Crystal record: In2Ga3P3Te3 (Pmm2)

In2Ga3P3Te3 was built from In2Ga3P3S3 (Pmm2; itself a constructed crystal) by replacing S by Te.

Structure relaxed by r2SCAN in our DFT code. Relaxed separately: PBEsol (our DFT code) and the machine-learned potential MACE-MPA-0.

Computing times, on virtual CPUs of a shared AMD EPYC server
Method | k-points | One run
r2SCAN (our DFT code) | 8×3×6 | 2.4 min on 1 CPU
r2SCAN (VASP) | 8×3×6 | not given
PBEsol (our DFT code) | 8×3×6 | 84 s on 1 CPU
SCAN+rVV10 (VASP) | 8×3×6 | not given
r2SCAN (our DFT code, second run) | 8×3×6 | 90 s on 1 CPU
HSE06 (our DFT code) | 8×3×6 | 3 min on 8 CPUs
MACE-MPA-0 | n/a | under 1 s on 1 CPU
One run is the wall time to compute the 11-atom cell from scratch, at fixed geometry with those k-points, plus any analysis of its bands, orbitals and charges, which differs between methods.

The formation energy's elemental references include orthorhombic P. The density of states is a broadened average over interpolated bands, and can be 20% or more from the value at the Fermi level itself.

data_In2Ga3P3Te3
_symmetry_space_group_name_H-M 'Pmm2'
_symmetry_Int_Tables_number 25
_cell_length_a 4.062
_cell_length_b 12.747
_cell_length_c 5.719
_cell_angle_alpha 90
_cell_angle_beta 90
_cell_angle_gamma 90
loop_
_atom_site_label
_atom_site_fract_x
_atom_site_fract_y
_atom_site_fract_z
P1 0.5 0 0.7613
P2 0 0.1448 0.2605
Te1 0 0.5 0.294
Te2 0.5 0.3274 0.6955
Ga1 0 0 0.9965
Ga2 0.5 0.1419 0.4935
In1 0 0.3193 0.0321

At 0 K, PBEsol finds no imaginary vibration at the zone centre, though MACE-MPA-0 finds a vibration that is very soft or unstable.

Property | Method and value
Formation energy (eV/atom) | r2SCAN gives −0.407, PBEsol gives −0.277, MACE-MPA-0 gives −0.336
Volume per atom (Å³) | r2SCAN gives 26.92, PBEsol gives 26.19, MACE-MPA-0 gives 27.47
Bulk modulus (GPa) | PBEsol gives 49, MACE-MPA-0 gives 46
Density of states within 0.4 eV of E_F (states/eV per atom) | r2SCAN gives 0.06, PBEsol gives 0.11
Shear modulus (GPa) | PBEsol gives 26, MACE-MPA-0 gives 22
Debye temperature from elasticity (K) | PBEsol gives 249, MACE-MPA-0 gives 229

It has no band gap in r2SCAN.